Relaxed point defects in ZnSe2Li2 (P-4m2)

Each is one defect in a periodic cell, named by the atoms that it adds and removes. Nearby atoms may have rearranged, and its site needn't be the most stable one. Unless it was free, the lattice is the bulk crystal's, which may come from another functional.

Zn in place of one Li atom (Li95Se96Zn49, charge +1), relaxed in r2SCAN+rVV10:
240
Lattice="16.4181 0 0 0 16.4181 0 0 0 17.3067" pbc="T T T"
Zn 4.102 -0.001 0.001
Zn 8.209 -0.001 0.008
Zn 12.317 0 0.001
Zn 4.105 4.106 -0.001
Zn 8.209 4.106 0.004
Zn 12.313 4.106 -0.001
Zn 4.106 12.311 -0.001
Zn 8.209 12.311 0.004
Zn 12.313 12.311 -0.001
Se 0 2.059 1.338
Se 0 14.358 1.339
Se 4.104 2.05 1.369
Se 12.315 2.05 1.369
Se 8.209 2.051 1.366
Se 0 6.163 1.357
Se 4.114 6.162 1.353
Se 8.209 6.16 1.357
Se 12.304 6.162 1.353
Se 0 10.254 1.356
Se 4.115 10.255 1.353
Se 8.209 10.257 1.357
Se 12.304 10.255 1.353
Se 4.104 14.368 1.369
Se 8.209 14.366 1.366
Se 12.315 14.368 1.369
Zn 2.04 2.131 2.673
Zn 6.164 2.06 2.72
Zn 10.255 2.06 2.719
Zn 14.378 2.131 2.673
Zn 2.066 6.183 2.685
Zn 6.163 6.162 2.71
Zn 10.255 6.162 2.71
Zn 14.353 6.183 2.685
Zn 2.066 10.235 2.684
Zn 14.353 10.235 2.684
Zn 6.163 10.255 2.71
Zn 10.255 10.255 2.71
Zn 2.041 14.286 2.673
Zn 14.378 14.286 2.673
Zn 6.164 14.357 2.72
Zn 10.255 14.357 2.72
Se 2.031 0 4.133
Se 6.134 -0.001 4.14
Se 10.284 -0.001 4.14
Se 14.387 -0.001 4.132
Se 2.064 4.127 4.13
Se 6.161 4.109 4.137
Se 10.257 4.109 4.137
Se 14.354 4.127 4.13
Se 2.056 8.209 4.134
Se 6.159 8.209 4.137
Se 10.259 8.208 4.136
Se 14.362 8.209 4.134
Se 2.065 12.291 4.13
Se 6.161 12.308 4.138
Se 10.257 12.308 4.137
Se 14.354 12.291 4.13
Zn 0 -0.001 5.497
Li 0 4.132 5.52
Li 0 12.285 5.52
Li 4.109 0 5.607
Li 8.209 0 5.556
Li 12.309 -0.001 5.607
Li 4.121 4.122 5.566
Li 8.209 4.109 5.569
Li 12.297 4.122 5.566
Li 0 8.209 5.551
Li 4.112 8.209 5.562
Li 8.209 8.209 5.565
Li 12.306 8.209 5.561
Li 4.122 12.295 5.566
Li 8.209 12.309 5.569
Li 12.297 12.295 5.566
Li 2.104 2.101 5.679
Li 6.164 2.057 5.699
Li 10.254 2.057 5.699
Li 14.314 2.101 5.679
Li 2.062 6.172 5.701
Li 6.163 6.163 5.701
Li 10.255 6.163 5.701
Li 14.357 6.172 5.701
Li 2.062 10.246 5.701
Li 14.357 10.246 5.701
Li 6.164 10.255 5.701
Li 10.255 10.255 5.701
Li 2.104 14.316 5.679
Li 14.314 14.316 5.679
Li 6.164 14.36 5.699
Li 10.254 14.36 5.699
Se 0 1.993 7.075
Se 4.111 2.055 7.146
Se 8.209 2.051 7.142
Se 12.307 2.055 7.146
Se 0 6.145 7.133
Se 4.108 6.159 7.142
Se 8.209 6.158 7.144
Se 12.311 6.159 7.142
Se 0 10.273 7.133
Se 4.108 10.258 7.142
Se 8.209 10.26 7.144
Se 12.311 10.258 7.142
Se 0 14.424 7.075
Se 4.111 14.362 7.146
Se 8.209 14.366 7.142
Se 12.307 14.362 7.146
Li 0 0 8.704
Li 4.121 0 8.667
Li 8.209 0 8.655
Li 12.298 0 8.666
Li 2.081 2.039 8.659
Li 14.337 2.039 8.659
Li 6.167 2.054 8.663
Li 10.251 2.054 8.663
Li 0 4.119 8.659
Li 4.113 4.112 8.657
Li 8.209 4.107 8.655
Li 12.306 4.112 8.657
Li 2.057 6.159 8.652
Li 6.161 6.159 8.658
Li 10.257 6.159 8.658
Li 14.361 6.159 8.652
Li 0 8.209 8.653
Li 4.11 8.209 8.658
Li 8.209 8.209 8.658
Li 12.309 8.209 8.658
Li 2.057 10.258 8.652
Li 6.161 10.258 8.658
Li 10.257 10.258 8.658
Li 14.361 10.258 8.652
Li 0 12.298 8.659
Li 4.113 12.306 8.657
Li 8.209 12.31 8.655
Li 12.306 12.306 8.657
Li 2.081 14.378 8.659
Li 6.167 14.364 8.663
Li 10.251 14.363 8.663
Li 14.337 14.378 8.659
Se 2.046 4.093 10.149
Se 14.373 4.093 10.149
Se 2.046 12.325 10.15
Se 14.373 12.325 10.149
Se 2.053 0 10.166
Se 6.16 0 10.17
Se 10.259 0 10.17
Se 14.365 0 10.166
Se 6.157 4.104 10.166
Se 10.261 4.104 10.166
Se 2.05 8.209 10.16
Se 6.158 8.209 10.168
Se 10.261 8.209 10.168
Se 14.368 8.209 10.16
Se 6.157 12.314 10.167
Se 10.261 12.314 10.166
Li 2.053 2.053 11.618
Li 6.161 2.054 11.615
Li 10.258 2.054 11.615
Li 14.365 2.053 11.618
Li 2.051 6.154 11.604
Li 6.159 6.157 11.611
Li 10.259 6.157 11.611
Li 14.367 6.154 11.604
Li 2.051 10.264 11.604
Li 6.16 10.26 11.61
Li 10.259 10.26 11.611
Li 14.367 10.264 11.604
Li 2.053 14.365 11.618
Li 6.161 14.364 11.615
Li 10.258 14.364 11.615
Li 14.365 14.365 11.618
Li 0 4.102 11.748
Li 4.108 4.101 11.746
Li 12.311 4.101 11.746
Li 0 8.209 11.748
Li 4.105 8.209 11.748
Li 12.313 8.209 11.748
Li 0 12.316 11.748
Li 4.108 12.316 11.746
Li 12.311 12.316 11.746
Li 0 0 11.767
Li 4.113 0 11.759
Li 8.209 0 11.758
Li 12.305 0 11.759
Li 8.209 4.103 11.752
Li 8.209 8.209 11.753
Li 8.209 12.314 11.752
Se 0 2.055 13.177
Se 4.104 2.053 13.177
Se 8.209 2.052 13.182
Se 12.314 2.053 13.177
Se 0 6.153 13.171
Se 4.103 6.152 13.17
Se 8.209 6.153 13.177
Se 12.315 6.152 13.17
Se 0 10.265 13.171
Se 4.103 10.265 13.17
Se 8.209 10.264 13.177
Se 12.315 10.265 13.17
Se 0 14.363 13.177
Se 4.104 14.364 13.177
Se 8.209 14.365 13.182
Se 12.314 14.364 13.177
Zn 2.054 2.057 14.599
Zn 6.157 2.052 14.606
Zn 10.261 2.052 14.606
Zn 14.364 2.057 14.599
Zn 2.056 6.161 14.591
Zn 6.156 6.154 14.597
Zn 10.263 6.154 14.597
Zn 14.363 6.161 14.591
Zn 2.056 10.256 14.591
Zn 6.156 10.263 14.597
Zn 10.263 10.263 14.597
Zn 14.363 10.256 14.591
Zn 2.055 14.36 14.599
Zn 6.157 14.366 14.606
Zn 10.261 14.365 14.606
Zn 14.364 14.36 14.6
Se 2.057 0 15.945
Se 14.362 0 15.945
Se 2.057 4.113 15.942
Se 6.158 4.106 15.95
Se 10.26 4.106 15.949
Se 14.361 4.113 15.942
Se 2.054 8.209 15.947
Se 6.159 8.209 15.943
Se 10.26 8.208 15.943
Se 14.365 8.208 15.947
Se 2.057 12.304 15.942
Se 6.159 12.311 15.949
Se 10.26 12.311 15.949
Se 14.362 12.304 15.942
Se 6.158 0 15.955
Se 10.26 0 15.955
Zn 0 -0.001 17.287
Zn 0 4.127 17.284
Zn 0 8.208 17.294
Zn 4.11 8.209 17.293
Zn 8.209 8.208 17.3
Zn 12.308 8.208 17.293
Zn 0.001 12.29 17.284

One interstitial Li atom (Li97Se96Zn48, charge +1), relaxed in r2SCAN+rVV10:
241
Lattice="16.4181 0 0 0 16.4181 0 0 0 17.3067" pbc="T T T"
Zn 8.208 4.11 0.009
Zn 0 8.208 0.006
Zn 4.112 8.207 0.007
Zn 8.209 8.206 0.01
Zn 12.306 8.207 0.008
Zn 8.209 12.303 0.01
Zn 8.208 16.416 0.005
Se -0.002 2.053 1.338
Se 4.133 2.057 1.342
Se 12.285 2.056 1.341
Se 0 14.363 1.338
Se 4.133 14.358 1.343
Se 12.285 14.358 1.343
Se 8.208 2.051 1.363
Se -0.001 6.168 1.386
Se 4.112 6.16 1.371
Se 8.208 6.157 1.371
Se 12.305 6.159 1.371
Se 0 10.249 1.386
Se 4.112 10.256 1.37
Se 8.209 10.256 1.371
Se 12.306 10.256 1.37
Se 8.209 14.363 1.363
Zn 2.117 2.142 2.681
Zn 6.174 2.059 2.725
Zn 10.244 2.058 2.724
Zn 14.298 2.141 2.682
Zn 2.068 6.176 2.716
Zn 6.165 6.16 2.724
Zn 10.252 6.159 2.724
Zn 14.349 6.176 2.716
Zn 2.069 10.241 2.716
Zn 14.349 10.24 2.716
Zn 6.165 10.253 2.724
Zn 10.252 10.252 2.724
Zn 2.118 14.276 2.682
Zn 14.3 14.275 2.682
Zn 6.174 14.355 2.725
Zn 10.243 14.354 2.725
Li 0 0.001 2.811
Se 2.059 -0.001 4.125
Se 14.358 -0.001 4.125
Se 2.051 4.121 4.146
Se 6.156 4.105 4.146
Se 10.26 4.105 4.146
Se 14.365 4.12 4.145
Se 2.054 8.208 4.149
Se 6.158 8.207 4.149
Se 10.259 8.207 4.149
Se 14.363 8.208 4.149
Se 2.052 12.296 4.145
Se 6.157 12.309 4.146
Se 10.26 12.308 4.146
Se 14.366 12.295 4.145
Se 6.145 16.416 4.141
Se 10.272 16.416 4.141
Li 4.114 -0.001 5.595
Li 8.209 -0.002 5.566
Li -0.001 4.117 5.579
Li 4.111 4.111 5.576
Li 8.208 4.106 5.575
Li 12.306 4.11 5.576
Li 0 8.208 5.575
Li 4.111 8.208 5.576
Li 8.209 8.207 5.576
Li 12.306 8.207 5.576
Li 0 12.298 5.579
Li 4.111 12.305 5.576
Li 8.209 12.309 5.575
Li 12.306 12.304 5.576
Li 12.303 16.416 5.595
Li 0 -0.001 5.69
Li 2.05 2.083 5.717
Li 6.159 2.054 5.709
Li 10.259 2.054 5.709
Li 14.368 2.082 5.716
Li 2.056 6.171 5.721
Li 6.16 6.158 5.713
Li 10.258 6.158 5.713
Li 14.361 6.17 5.72
Li 2.057 10.245 5.721
Li 14.361 10.245 5.721
Li 6.16 10.257 5.712
Li 10.258 10.256 5.712
Li 2.05 14.334 5.716
Li 14.368 14.332 5.717
Li 6.159 14.361 5.709
Li 10.259 14.361 5.709
Se 4.1 2.051 7.146
Se 8.209 2.05 7.147
Se 12.318 2.05 7.146
Se 4.1 14.365 7.146
Se 8.209 14.365 7.146
Se 12.318 14.365 7.146
Se 0 2.059 7.16
Se 0 6.156 7.151
Se 4.105 6.156 7.151
Se 8.209 6.156 7.151
Se 12.312 6.156 7.151
Se 0 10.259 7.151
Se 4.105 10.259 7.151
Se 8.209 10.259 7.151
Se 12.312 10.259 7.151
Se 0 14.356 7.16
Li 0 -0.001 8.689
Li 4.105 -0.001 8.667
Li 8.209 -0.001 8.659
Li 12.312 -0.001 8.667
Li 2.057 2.053 8.672
Li 6.159 2.052 8.661
Li 10.259 2.052 8.661
Li 14.361 2.053 8.672
Li 0 4.112 8.675
Li 4.106 4.107 8.664
Li 8.209 4.104 8.66
Li 12.312 4.106 8.664
Li 2.055 6.158 8.667
Li 6.159 6.157 8.664
Li 10.258 6.157 8.664
Li 14.362 6.158 8.667
Li 0 8.208 8.67
Li 4.106 8.208 8.667
Li 8.209 8.208 8.664
Li 12.312 8.208 8.667
Li 2.055 10.258 8.667
Li 6.159 10.259 8.664
Li 10.258 10.258 8.664
Li 14.362 10.257 8.667
Li 0 12.303 8.675
Li 4.106 12.309 8.664
Li 8.209 12.311 8.66
Li 12.312 12.309 8.665
Li 2.057 14.363 8.672
Li 6.159 14.364 8.661
Li 10.259 14.364 8.661
Li 14.361 14.362 8.672
Se 2.054 -0.001 10.178
Se 6.156 -0.001 10.17
Se 10.261 -0.001 10.17
Se 14.364 -0.001 10.178
Se 2.053 4.105 10.175
Se 6.157 4.104 10.17
Se 10.261 4.104 10.17
Se 14.365 4.105 10.175
Se 2.052 8.208 10.175
Se 6.156 8.208 10.173
Se 10.262 8.208 10.173
Se 14.366 8.208 10.175
Se 2.053 12.31 10.175
Se 6.157 12.312 10.17
Se 10.261 12.312 10.17
Se 14.365 12.31 10.175
Li 2.055 2.054 11.615
Li 6.161 2.053 11.609
Li 10.257 2.053 11.609
Li 14.362 2.054 11.614
Li 2.054 6.158 11.619
Li 6.158 6.157 11.614
Li 10.259 6.157 11.613
Li 14.363 6.157 11.619
Li 2.055 10.258 11.619
Li 6.158 10.259 11.614
Li 10.259 10.259 11.614
Li 14.363 10.258 11.619
Li 2.055 14.362 11.615
Li 6.161 14.363 11.609
Li 10.257 14.363 11.609
Li 14.362 14.362 11.615
Li 0 -0.001 11.761
Li 4.109 -0.001 11.756
Li 8.209 -0.001 11.751
Li 12.309 -0.002 11.755
Li 0 4.107 11.755
Li 4.108 4.108 11.752
Li 8.209 4.105 11.752
Li 12.309 4.107 11.752
Li 0 8.208 11.757
Li 4.107 8.208 11.757
Li 8.209 8.208 11.752
Li 12.311 8.208 11.756
Li 0 12.308 11.755
Li 4.109 12.308 11.753
Li 8.209 12.31 11.752
Li 12.309 12.308 11.753
Se -0.001 2.055 13.182
Se 4.111 2.055 13.177
Se 8.209 2.051 13.178
Se 12.306 2.055 13.176
Se 0 6.156 13.186
Se 4.106 6.156 13.184
Se 8.208 6.157 13.178
Se 12.311 6.156 13.184
Se 0 10.259 13.187
Se 4.107 10.259 13.185
Se 8.209 10.259 13.179
Se 12.311 10.259 13.184
Se 0 14.36 13.181
Se 4.111 14.361 13.177
Se 8.208 14.365 13.178
Se 12.306 14.36 13.177
Zn 2.062 2.065 14.587
Zn 6.163 2.055 14.601
Zn 10.254 2.055 14.601
Zn 14.355 2.065 14.587
Zn 2.057 6.166 14.602
Zn 6.162 6.163 14.601
Zn 10.255 6.163 14.601
Zn 14.36 6.166 14.601
Zn 2.057 10.25 14.603
Zn 14.36 10.25 14.602
Zn 6.163 10.251 14.602
Zn 10.255 10.251 14.602
Zn 2.062 14.352 14.587
Zn 6.163 14.36 14.601
Zn 10.253 14.359 14.601
Zn 14.355 14.351 14.587
Se 2.069 -0.001 15.931
Se 6.171 -0.001 15.94
Se 14.347 -0.001 15.93
Se 6.168 4.11 15.943
Se 10.248 4.11 15.943
Se 6.169 12.305 15.943
Se 10.249 12.305 15.943
Se 10.245 16.416 15.939
Se 2.061 4.107 15.957
Se 14.355 4.107 15.956
Se 2.056 8.208 15.964
Se 6.16 8.207 15.957
Se 10.258 8.207 15.957
Se 14.361 8.208 15.964
Se 2.062 12.309 15.957
Se 14.356 12.309 15.957
Zn -0.001 -0.001 17.196
Zn 4.12 -0.002 17.292
Zn 4.127 4.123 17.301
Zn 12.289 4.123 17.3
Zn 16.416 4.175 17.276
Zn 0 12.242 17.277
Zn 4.128 12.293 17.301
Zn 12.29 12.292 17.301
Zn 12.295 16.415 17.291

Li in place of one Zn atom (Li97Se96Zn47, charge -1), relaxed in r2SCAN+rVV10:
240
Lattice="16.4181 0 0 0 16.4181 0 0 0 17.3067" pbc="T T T"
Zn 4.126 0.043 0.024
Zn 16.395 0.043 0.024
Zn 4.126 4.062 0.025
Zn 16.394 4.062 0.024
Zn 0.003 8.193 0.013
Zn 4.099 8.193 0.013
Zn 8.208 8.205 0.003
Zn 12.314 8.205 0.003
Zn 0.004 12.329 0.013
Zn 4.1 12.33 0.013
Zn 8.208 12.318 0.003
Zn 12.314 12.318 0.003
Se 4.126 2.052 1.368
Se 8.223 2.052 1.353
Se 12.296 2.052 1.353
Se 16.393 2.052 1.368
Se 0.009 6.141 1.36
Se 4.092 6.141 1.362
Se 8.201 6.152 1.356
Se 12.319 6.151 1.356
Se 0.004 10.261 1.355
Se 4.1 10.261 1.355
Se 8.209 10.261 1.358
Se 12.313 10.261 1.358
Se 0.009 14.381 1.361
Se 4.093 14.381 1.362
Se 8.202 14.371 1.356
Se 12.32 14.371 1.356
Li 2.05 2.052 2.743
Zn 6.143 2.052 2.668
Zn 10.259 2.052 2.696
Zn 14.375 2.052 2.667
Zn 6.139 6.142 2.703
Zn 14.382 6.142 2.704
Zn 10.26 6.155 2.695
Zn 2.052 10.261 2.726
Zn 6.15 10.261 2.705
Zn 10.261 10.261 2.701
Zn 14.371 10.261 2.705
Zn 6.139 14.381 2.703
Zn 10.26 14.367 2.695
Zn 14.382 14.38 2.704
Zn 2.049 6.12 2.751
Zn 2.05 14.402 2.751
Se 6.163 0.002 4.133
Se 10.261 -0.001 4.128
Se 14.359 0.002 4.133
Se 6.163 4.102 4.132
Se 10.261 4.106 4.128
Se 14.359 4.102 4.132
Se 2.052 8.216 4.139
Se 6.156 8.207 4.129
Se 10.261 8.209 4.127
Se 14.366 8.207 4.129
Se 2.052 12.306 4.139
Se 6.156 12.315 4.129
Se 10.261 12.314 4.127
Se 14.366 12.315 4.129
Se 2.052 4.164 4.197
Se 2.052 16.358 4.198
Li 8.208 -0.001 5.554
Li 12.314 -0.001 5.554
Li 2.052 2.052 5.638
Li 0.008 4.123 5.555
Li 4.096 4.123 5.554
Li 8.208 4.105 5.554
Li 12.314 4.105 5.554
Li 0.002 8.207 5.56
Li 4.101 8.207 5.559
Li 8.207 8.208 5.554
Li 12.315 8.208 5.554
Li 0.002 12.315 5.56
Li 4.102 12.315 5.56
Li 8.207 12.314 5.554
Li 12.315 12.314 5.554
Li 0.008 16.399 5.555
Li 4.096 16.399 5.555
Li 6.145 2.052 5.682
Li 10.261 2.052 5.689
Li 14.378 2.052 5.682
Li 2.052 6.146 5.707
Li 6.153 6.151 5.694
Li 10.261 6.155 5.691
Li 14.369 6.151 5.694
Li 2.052 10.261 5.694
Li 6.152 10.261 5.691
Li 10.261 10.261 5.691
Li 14.37 10.261 5.691
Li 2.052 14.376 5.707
Li 6.153 14.371 5.694
Li 10.261 14.367 5.691
Li 14.369 14.371 5.694
Se 0.001 2.052 7.138
Se 4.103 2.052 7.137
Se 8.207 2.052 7.138
Se 12.315 2.052 7.138
Se 8.211 6.16 7.142
Se 12.311 6.16 7.142
Se 4.107 10.261 7.147
Se 8.209 10.261 7.138
Se 12.314 10.261 7.139
Se 16.416 10.261 7.147
Se 8.211 14.362 7.142
Se 12.311 14.362 7.142
Se 4.115 6.173 7.161
Se 16.407 6.173 7.161
Se 4.115 14.349 7.161
Se 16.407 14.349 7.161
Li 0 0 8.644
Li 4.104 0 8.643
Li 8.207 0.001 8.648
Li 12.316 0.001 8.648
Li 2.052 2.052 8.634
Li 6.149 2.052 8.644
Li 10.261 2.052 8.645
Li 14.373 2.052 8.644
Li 0 4.105 8.643
Li 4.104 4.105 8.643
Li 8.207 4.103 8.648
Li 12.316 4.103 8.648
Li 10.261 6.157 8.649
Li 10.261 10.261 8.649
Li 10.261 14.365 8.65
Li 2.052 6.16 8.653
Li 6.157 6.16 8.656
Li 14.365 6.16 8.656
Li 4.107 8.213 8.659
Li 8.208 8.21 8.651
Li 12.314 8.21 8.651
Li 16.416 8.213 8.659
Li 2.052 10.261 8.652
Li 6.157 10.261 8.653
Li 14.366 10.261 8.653
Li 4.107 12.309 8.659
Li 8.208 12.312 8.651
Li 12.314 12.312 8.652
Li 16.416 12.309 8.659
Li 2.052 14.362 8.653
Li 6.158 14.362 8.656
Li 14.365 14.362 8.656
Se 2.052 0 10.163
Se 6.158 0 10.164
Se 10.261 -0.001 10.159
Se 14.364 0 10.165
Se 2.052 4.104 10.163
Se 6.158 4.104 10.164
Se 10.261 4.105 10.159
Se 14.364 4.104 10.165
Se 2.052 8.213 10.17
Se 6.16 8.213 10.17
Se 10.261 8.212 10.162
Se 14.362 8.213 10.17
Se 2.052 12.31 10.17
Se 6.16 12.309 10.17
Se 10.261 12.31 10.162
Se 14.362 12.309 10.17
Li 2.052 2.052 11.608
Li 6.153 2.052 11.608
Li 10.261 2.052 11.603
Li 14.369 2.052 11.609
Li 2.052 6.155 11.61
Li 6.154 6.155 11.608
Li 10.261 6.157 11.602
Li 14.368 6.155 11.608
Li 2.052 10.261 11.614
Li 6.157 10.261 11.615
Li 10.261 10.261 11.61
Li 14.366 10.261 11.615
Li 2.052 14.367 11.61
Li 6.154 14.367 11.608
Li 10.261 14.365 11.602
Li 14.368 14.367 11.608
Li 0.001 0.002 11.745
Li 4.103 0.002 11.745
Li 8.209 0 11.741
Li 12.313 0 11.742
Li 0.001 4.102 11.745
Li 4.103 4.102 11.745
Li 8.209 4.104 11.741
Li 12.313 4.104 11.742
Li 8.21 8.212 11.745
Li 12.312 8.211 11.745
Li 8.21 12.311 11.745
Li 12.312 12.311 11.745
Li 0.001 8.208 11.751
Li 4.103 8.208 11.751
Li 0.001 12.314 11.751
Li 4.103 12.314 11.751
Se 0 2.052 13.174
Se 4.103 2.052 13.173
Se 8.21 2.052 13.162
Se 12.311 2.052 13.163
Se 0.001 6.154 13.172
Se 4.103 6.154 13.172
Se 8.213 6.158 13.163
Se 12.309 6.158 13.163
Se 4.106 10.261 13.175
Se 8.211 10.261 13.174
Se 12.311 10.261 13.174
Se 16.416 10.261 13.175
Se 0.001 14.368 13.172
Se 4.103 14.368 13.172
Se 8.213 14.364 13.163
Se 12.309 14.364 13.163
Zn 2.051 2.053 14.612
Zn 6.158 2.052 14.598
Zn 10.261 2.052 14.587
Zn 14.363 2.052 14.599
Zn 2.051 6.134 14.611
Zn 6.16 6.157 14.588
Zn 10.261 6.156 14.591
Zn 14.361 6.156 14.588
Zn 2.052 10.261 14.605
Zn 6.157 10.261 14.606
Zn 10.261 10.261 14.603
Zn 14.365 10.261 14.606
Zn 2.052 14.389 14.612
Zn 6.16 14.366 14.588
Zn 10.261 14.366 14.591
Zn 14.361 14.366 14.588
Se 10.26 0 15.938
Se 6.16 4.114 15.932
Se 10.26 4.104 15.939
Se 14.361 4.114 15.933
Se 2.052 8.201 15.948
Se 6.154 8.2 15.95
Se 10.261 8.206 15.95
Se 14.367 8.2 15.95
Se 2.052 12.321 15.948
Se 10.261 12.316 15.95
Se 14.367 12.322 15.95
Se 6.16 16.409 15.932
Se 14.361 16.409 15.933
Se 2.052 0.009 15.968
Se 2.051 4.096 15.968
Se 6.154 12.322 15.95
Zn 8.205 0.005 17.295
Zn 12.315 0.005 17.296
Zn 8.205 4.099 17.296
Zn 12.315 4.099 17.296
